Relaxed structures from a DFT study of SiCl3F adsorbed on Si-terminated hexagonal MoSi2(10-11)

They can include metastable forms and reference structures, such as a clean host or a free molecule. Learned potentials proposed many of the starting structures, and made any amorphous part.

A slab (Cl3FMo18Si43), relaxed in rev-vdW-DF2 with the first 27 atoms held:
65
Lattice="10.3614 0 0 -1.1248 10.3002 0 0 0 25" pbc="T T F"
Si 4.466 0.665 6
Si 9.451 2.389 6.018
Si 7.545 4.098 6
Si 2.169 5.822 6.018
Si 0.262 7.532 6
Si 5.248 9.255 6.018
Si 1.502 1.751 6.596
Si 4.58 5.184 6.596
Si 7.659 8.617 6.596
Si 7.383 1.099 7.139
Mo 5.476 2.832 7.148
Si 0.1 4.532 7.139
Mo 8.555 6.265 7.148
Si 3.179 7.965 7.139
Mo 1.273 9.699 7.148
Mo 9.818 0.487 7.717
Mo 2.536 3.92 7.717
Mo 5.614 7.354 7.717
Si 3.408 1.566 8.296
Mo 8.417 3.292 8.287
Si 6.487 4.999 8.296
Mo 1.134 6.726 8.287
Si -0.796 8.433 8.296
Mo 4.213 10.159 8.287
Si 0.491 2.657 8.839
Si 3.57 6.09 8.839
Si 6.649 9.524 8.839
Si 1.392 0.373 9.373
Si 6.364 2.105 9.43
Si 4.47 3.806 9.373
Si 9.443 5.538 9.431
Si 7.549 7.24 9.374
Si 2.16 8.972 9.43
Si 8.768 1.482 10.085
Si 1.485 4.915 10.085
Si 4.565 8.347 10.084
Mo 2.342 2.559 10.478
Mo 5.422 5.99 10.477
Mo 8.501 9.426 10.477
Si 4.275 0.842 10.589
Si 7.353 4.274 10.591
Si 0.07 7.708 10.591
Mo 6.704 0.19 11.18
Mo 9.781 3.626 11.181
Mo 2.499 7.059 11.182
Mo 5.258 3.054 11.614
Mo 8.337 6.489 11.617
Mo 1.056 9.922 11.614
Si 0.32 1.282 11.831
Si 3.395 4.713 11.831
Si 6.474 8.148 11.832
Si 7.659 2.407 12.232
Si 0.376 5.84 12.234
Si 3.456 9.274 12.229
Si 8.779 0.024 12.824
Si 3.226 1.737 12.824
Si 1.494 3.454 12.829
Si 6.303 5.174 12.827
Si 4.568 6.884 12.823
Si 9.385 8.609 12.827
F 3.372 9.106 15.578
Cl 6.036 1.31 15.689
Cl 6.227 8.56 16.032
Si 4.603 9.725 16.374
Cl 4.13 9.745 18.345

A slab (Cl3FMo18Si43), relaxed in rev-vdW-DF2 with the first 27 atoms held:
65
Lattice="10.3614 0 0 -1.1248 10.3002 0 0 0 25" pbc="T T F"
Si 4.466 0.665 6
Si 9.451 2.389 6.018
Si 7.545 4.098 6
Si 2.169 5.822 6.018
Si 0.262 7.532 6
Si 5.248 9.255 6.018
Si 1.502 1.751 6.596
Si 4.58 5.184 6.596
Si 7.659 8.617 6.596
Si 7.383 1.099 7.139
Mo 5.476 2.832 7.148
Si 0.1 4.532 7.139
Mo 8.555 6.265 7.148
Si 3.179 7.965 7.139
Mo 1.273 9.699 7.148
Mo 9.818 0.487 7.717
Mo 2.536 3.92 7.717
Mo 5.614 7.354 7.717
Si 3.408 1.566 8.296
Mo 8.417 3.292 8.287
Si 6.487 4.999 8.296
Mo 1.134 6.726 8.287
Si -0.796 8.433 8.296
Mo 4.213 10.159 8.287
Si 0.491 2.657 8.839
Si 3.57 6.09 8.839
Si 6.649 9.524 8.839
Si 1.391 0.373 9.374
Si 6.364 2.105 9.43
Si 4.47 3.806 9.373
Si 9.443 5.538 9.431
Si 7.549 7.24 9.373
Si 2.16 8.972 9.431
Si 8.768 1.48 10.084
Si 1.485 4.915 10.086
Si 4.564 8.348 10.085
Mo 2.343 2.559 10.477
Mo 5.421 5.992 10.477
Mo 8.5 9.424 10.476
Si 4.274 0.841 10.591
Si 7.354 4.275 10.589
Si 0.071 7.708 10.591
Mo 6.703 0.193 11.181
Mo 9.783 3.623 11.18
Mo 2.499 7.059 11.181
Mo 5.26 3.055 11.613
Mo 8.337 6.488 11.614
Mo 1.054 9.923 11.617
Si 0.316 1.281 11.832
Si 3.399 4.716 11.831
Si 6.474 8.147 11.831
Si 7.661 2.407 12.23
Si 0.376 5.84 12.234
Si 3.455 9.275 12.235
Si 8.77 0.017 12.822
Si 3.228 1.742 12.827
Si 1.495 3.457 12.826
Si 6.305 5.17 12.824
Si 4.573 6.887 12.829
Si 9.381 8.608 12.828
Cl 9.049 4.651 15.652
Cl 7.086 1.967 15.853
Cl 0.041 1.623 16.008
Si 8.827 2.811 16.477
F 8.764 2.968 18.055

A slab (Cl3FMo18Si43), relaxed in rev-vdW-DF2 with the first 27 atoms held:
65
Lattice="10.3614 0 0 -1.1248 10.3002 0 0 0 25" pbc="T T F"
Si 4.466 0.665 6
Si 9.451 2.389 6.018
Si 7.545 4.098 6
Si 2.169 5.822 6.018
Si 0.262 7.532 6
Si 5.248 9.255 6.018
Si 1.502 1.751 6.596
Si 4.58 5.184 6.596
Si 7.659 8.617 6.596
Si 7.383 1.099 7.139
Mo 5.476 2.832 7.148
Si 0.1 4.532 7.139
Mo 8.555 6.265 7.148
Si 3.179 7.965 7.139
Mo 1.273 9.699 7.148
Mo 9.818 0.487 7.717
Mo 2.536 3.92 7.717
Mo 5.614 7.354 7.717
Si 3.408 1.566 8.296
Mo 8.417 3.292 8.287
Si 6.487 4.999 8.296
Mo 1.134 6.726 8.287
Si -0.796 8.433 8.296
Mo 4.213 10.159 8.287
Si 0.491 2.657 8.839
Si 3.57 6.09 8.839
Si 6.649 9.524 8.839
Si 1.391 0.373 9.373
Si 6.364 2.105 9.431
Si 4.47 3.806 9.374
Si 9.443 5.538 9.43
Si 7.549 7.24 9.373
Si 2.16 8.972 9.43
Si 8.768 1.482 10.085
Si 1.486 4.913 10.084
Si 4.564 8.348 10.085
Mo 2.343 2.557 10.476
Mo 5.422 5.992 10.477
Mo 8.5 9.426 10.477
Si 4.274 0.841 10.591
Si 7.352 4.274 10.591
Si 0.071 7.708 10.589
Mo 6.703 0.193 11.181
Mo 9.782 3.626 11.181
Mo 2.5 7.057 11.18
Mo 5.258 3.056 11.617
Mo 8.338 6.488 11.614
Mo 1.055 9.921 11.614
Si 0.316 1.28 11.831
Si 3.395 4.714 11.832
Si 6.477 8.149 11.831
Si 7.658 2.407 12.234
Si 0.377 5.841 12.23
Si 3.455 9.274 12.233
Si 8.777 0.021 12.829
Si 3.224 1.741 12.827
Si 1.488 3.45 12.822
Si 6.306 5.175 12.826
Si 4.575 6.891 12.824
Si 9.384 8.604 12.824
F 0.288 5.609 15.594
Cl 1.797 8.131 15.675
Cl 3.154 5.1 16.022
Si 1.519 6.247 16.374
Cl 1.067 6.272 18.35

A slab (Cl3FMo18Si43), relaxed in rev-vdW-DF2 with the first 27 atoms held:
65
Lattice="10.3614 0 0 -1.1248 10.3002 0 0 0 25" pbc="T T F"
Si 4.466 0.665 6
Si 9.451 2.389 6.018
Si 7.545 4.098 6
Si 2.169 5.822 6.018
Si 0.262 7.532 6
Si 5.248 9.255 6.018
Si 1.502 1.751 6.596
Si 4.58 5.184 6.596
Si 7.659 8.617 6.596
Si 7.383 1.099 7.139
Mo 5.476 2.832 7.148
Si 0.1 4.532 7.139
Mo 8.555 6.265 7.148
Si 3.179 7.965 7.139
Mo 1.273 9.699 7.148
Mo 9.818 0.487 7.717
Mo 2.536 3.92 7.717
Mo 5.614 7.354 7.717
Si 3.408 1.566 8.296
Mo 8.417 3.292 8.287
Si 6.487 4.999 8.296
Mo 1.134 6.726 8.287
Si -0.796 8.433 8.296
Mo 4.213 10.159 8.287
Si 0.491 2.657 8.839
Si 3.57 6.09 8.839
Si 6.649 9.524 8.839
Si 1.391 0.373 9.374
Si 6.365 2.105 9.429
Si 4.47 3.806 9.373
Si 9.444 5.539 9.431
Si 7.549 7.24 9.374
Si 2.16 8.971 9.431
Si 8.77 1.479 10.081
Si 1.487 4.914 10.085
Si 4.565 8.348 10.085
Mo 2.341 2.558 10.479
Mo 5.421 5.993 10.478
Mo 8.501 9.424 10.477
Si 4.275 0.841 10.59
Si 7.353 4.276 10.587
Si 0.071 7.707 10.591
Mo 6.705 0.192 11.178
Mo 9.782 3.625 11.177
Mo 2.5 7.058 11.181
Mo 5.26 3.054 11.612
Mo 8.338 6.487 11.616
Mo 1.056 9.921 11.616
Si 0.316 1.281 11.835
Si 3.397 4.713 11.834
Si 6.476 8.148 11.835
Si 7.659 2.406 12.221
Si 0.377 5.837 12.233
Si 3.456 9.272 12.231
Si 8.777 0.021 12.827
Si 3.231 1.739 12.825
Si 1.492 3.451 12.831
Si 6.306 5.169 12.824
Si 4.574 6.885 12.831
Si 9.384 8.606 12.826
Cl 5.963 0.405 15.605
Cl 8.169 2.908 15.684
Cl 4.92 3.534 16.134
Si 6.415 2.202 16.437
F 6.603 1.995 17.999

A slab (Cl3FMo18Si43), relaxed in rev-vdW-DF2 with the first 27 atoms held:
65
Lattice="10.3614 0 0 -1.1248 10.3002 0 0 0 25" pbc="T T F"
Si 4.466 0.665 6
Si 9.451 2.389 6.018
Si 7.545 4.098 6
Si 2.169 5.822 6.018
Si 0.262 7.532 6
Si 5.248 9.255 6.018
Si 1.502 1.751 6.596
Si 4.58 5.184 6.596
Si 7.659 8.617 6.596
Si 7.383 1.099 7.139
Mo 5.476 2.832 7.148
Si 0.1 4.532 7.139
Mo 8.555 6.265 7.148
Si 3.179 7.965 7.139
Mo 1.273 9.699 7.148
Mo 9.818 0.487 7.717
Mo 2.536 3.92 7.717
Mo 5.614 7.354 7.717
Si 3.408 1.566 8.296
Mo 8.417 3.292 8.287
Si 6.487 4.999 8.296
Mo 1.134 6.726 8.287
Si -0.796 8.433 8.296
Mo 4.213 10.159 8.287
Si 0.491 2.657 8.839
Si 3.57 6.09 8.839
Si 6.649 9.524 8.839
Si 1.392 0.373 9.374
Si 6.365 2.105 9.429
Si 4.47 3.806 9.373
Si 9.444 5.539 9.43
Si 7.549 7.24 9.374
Si 2.16 8.971 9.431
Si 8.77 1.479 10.081
Si 1.487 4.914 10.085
Si 4.565 8.348 10.085
Mo 2.342 2.558 10.479
Mo 5.421 5.993 10.478
Mo 8.501 9.424 10.478
Si 4.274 0.841 10.59
Si 7.353 4.277 10.588
Si 0.071 7.707 10.591
Mo 6.705 0.192 11.178
Mo 9.781 3.625 11.177
Mo 2.5 7.057 11.181
Mo 5.26 3.055 11.612
Mo 8.338 6.487 11.616
Mo 1.056 9.921 11.616
Si 0.316 1.281 11.834
Si 3.397 4.713 11.834
Si 6.476 8.148 11.835
Si 7.66 2.406 12.219
Si 0.376 5.837 12.232
Si 3.456 9.272 12.23
Si 8.777 0.021 12.827
Si 3.23 1.74 12.826
Si 1.491 3.452 12.83
Si 6.304 5.168 12.826
Si 4.574 6.886 12.83
Si 9.384 8.605 12.826
Cl 5.953 0.38 15.605
Cl 8.16 2.882 15.703
F 5.237 3.233 15.84
Si 6.349 2.224 16.355
Cl 6.299 2.197 18.381
